Relaxed crystal structures

GeSi2O6 (C2), relaxed in HSE06:
{"group": "C2", "cell": {"a": 8.756, "b": 4.959, "c": 5.526, "beta": 90.54}, "sites": [["Ge", "2a", 0, 0.464, 0], ["Si", "4c", 0.2331, 0.7599, 0.6631], ["O", "4c", 0.1412, 0.2586, 0.1202], ["O", "4c", 0.0707, 0.6653, 0.7708], ["O", "4c", 0.2863, 0.5576, 0.4504]]}

BeAs2O6 (C2), relaxed in HSE06:
{"group": "C2", "cell": {"a": 8.522, "b": 4.827, "c": 5.436, "beta": 90.27}, "sites": [["Be", "2a", 0, 0.455, 0], ["As", "4c", 0.2256, 0.7568, 0.6902], ["O", "4c", 0.1429, 0.2572, 0.0897], ["O", "4c", 0.0516, 0.6437, 0.7657], ["O", "4c", 0.3018, 0.5816, 0.4378]]}

SnSi2O6 (C2/c), relaxed in HSE06:
{"group": "C2/c", "cell": {"a": 9.724, "b": 8.923, "c": 5.362, "beta": 109.5}, "sites": [["Sn", "4e", 0, 0.891, 0.25], ["Si", "8f", 0.3007, 0.0834, 0.2581], ["O", "8f", 0.119, 0.0681, 0.1436], ["O", "8f", 0.3529, 0.2539, 0.298], ["O", "8f", 0.3553, 0.0049, 0.0359]]}

SnSi2O6 (C2/c), relaxed in HSE06:
{"group": "C2/c", "cell": {"a": 12.013, "b": 8.556, "c": 9.992, "beta": 117.92}, "sites": [["Sn", "4e", 0, 0.049, 0.25], ["Sn", "4d", 0.25, 0.25, 0.5], ["Si", "8f", 0.0113, 0.2636, 0.9722], ["Si", "8f", 0.1938, 0.4886, 0.1992], ["O", "8f", 0.9469, 0.2307, 0.0864], ["O", "8f", 0.032, 0.1057, 0.9065], ["O", "8f", 0.3062, 0.5836, 0.1799], ["O", "8f", 0.2376, 0.4209, 0.3634], ["O", "8f", 0.143, 0.3527, 0.0719], ["O", "8f", 0.0862, 0.6207, 0.1576]]}

MgAs2O6 (C2/c), relaxed in r2SCAN:
{"group": "C2/c", "cell": {"a": 10.095, "b": 9.021, "c": 5.323, "beta": 108.15}, "sites": [["Mg", "4e", 0, 0.8981, 0.25], ["As", "8f", 0.285, 0.0948, 0.2506], ["O", "8f", 0.1141, 0.0709, 0.1451], ["O", "8f", 0.3469, 0.2634, 0.2915], ["O", "8f", 0.3621, 0.0009, 0.0443]]}

GeSi2O6 (C2/c), relaxed in HSE06:
{"group": "C2/c", "cell": {"a": 9.367, "b": 8.458, "c": 5.255, "beta": 109.97}, "sites": [["Ge", "4e", 0, 0.9029, 0.25], ["Si", "8f", 0.3005, 0.09, 0.2501], ["O", "8f", 0.1105, 0.0732, 0.1322], ["O", "8f", 0.3583, 0.2691, 0.2822], ["O", "8f", 0.3576, 0.9951, 0.0391]]}

CaAs2O6 (C2/c), relaxed in r2SCAN:
{"group": "C2/c", "cell": {"a": 11.083, "b": 9.515, "c": 5.327, "beta": 105.18}, "sites": [["Ca", "4e", 0, 0.8729, 0.25], ["As", "8f", 0.2726, 0.091, 0.2612], ["O", "8f", 0.1194, 0.0699, 0.1697], ["O", "8f", 0.3322, 0.2492, 0.2949], ["O", "8f", 0.3421, 0.0024, 0.0449]]}

CaAs2O6 (C2/c), relaxed in HSE06:
{"group": "C2/c", "cell": {"a": 10.98, "b": 9.746, "c": 5.352, "beta": 105.2}, "sites": [["Ca", "4e", 0, 0.8749, 0.25], ["As", "8f", 0.2774, 0.0882, 0.2556], ["O", "8f", 0.1232, 0.0665, 0.1653], ["O", "8f", 0.3372, 0.2421, 0.2917], ["O", "8f", 0.3454, 0.003, 0.0376]]}

CaAs2O6 (C2/c), relaxed in r2SCAN:
{"group": "C2/c", "cell": {"a": 13.14, "b": 9.047, "c": 11.319, "beta": 120.66}, "sites": [["Ca", "4e", 0, 0.0478, 0.25], ["Ca", "4d", 0.25, 0.25, 0.5], ["As", "8f", 0.0059, 0.2656, 0.9785], ["As", "8f", 0.1971, 0.4863, 0.1928], ["O", "8f", 0.9535, 0.2466, 0.0835], ["O", "8f", 0.0196, 0.1225, 0.9019], ["O", "8f", 0.2959, 0.5773, 0.1716], ["O", "8f", 0.2377, 0.4172, 0.3427], ["O", "8f", 0.1453, 0.3493, 0.0653], ["O", "8f", 0.0732, 0.5977, 0.1461]]}

CaAs2O6 (Pbcn), relaxed in HSE06:
{"group": "Pbcn", "cell": {"a": 10.605, "b": 9.743, "c": 5.343}, "sites": [["Ca", "4c", 0, 0.1254, 0.75], ["As", "8d", 0.2769, 0.0883, 0.1098], ["O", "8d", 0.1229, 0.0668, 0.1001], ["O", "8d", 0.3367, 0.2421, 0.1236], ["O", "8d", 0.3448, 0.993, 0.3511]]}

MgAs2O6 (C2/c), relaxed in HSE06:
{"group": "C2/c", "cell": {"a": 10.137, "b": 9.068, "c": 5.332, "beta": 108.03}, "sites": [["Mg", "4e", 0, 0.897, 0.25], ["As", "8f", 0.2843, 0.0939, 0.2457], ["O", "8f", 0.1148, 0.0695, 0.1427], ["O", "8f", 0.347, 0.2607, 0.2856], ["O", "8f", 0.3592, -0.0006, 0.0398]]}

MgAs2O6 (Pbcn), relaxed in HSE06:
{"group": "Pbcn", "cell": {"a": 9.626, "b": 9.051, "c": 5.302}, "sites": [["Mg", "4c", 0, 0.1041, 0.75], ["As", "8d", 0.2837, 0.0947, 0.0993], ["O", "8d", 0.1141, 0.0709, 0.0816], ["O", "8d", 0.3466, 0.2615, 0.1161], ["O", "8d", 0.3588, 0.9932, 0.3417]]}

MgAs2O6 (C2/c), relaxed in HSE06:
{"group": "C2/c", "cell": {"a": 12.279, "b": 8.566, "c": 10.553, "beta": 119.5}, "sites": [["Mg", "4e", 0, 0.062, 0.25], ["Mg", "4d", 0.25, 0.25, 0.5], ["As", "8f", 0.0047, 0.2538, 0.9751], ["As", "8f", 0.2038, 0.4846, 0.199], ["O", "8f", 0.9466, 0.2438, 0.0872], ["O", "8f", 0.0168, 0.1023, 0.8928], ["O", "8f", 0.3033, 0.5876, 0.1701], ["O", "8f", 0.2484, 0.4153, 0.3596], ["O", "8f", 0.1532, 0.3364, 0.069], ["O", "8f", 0.072, 0.5982, 0.152]]}
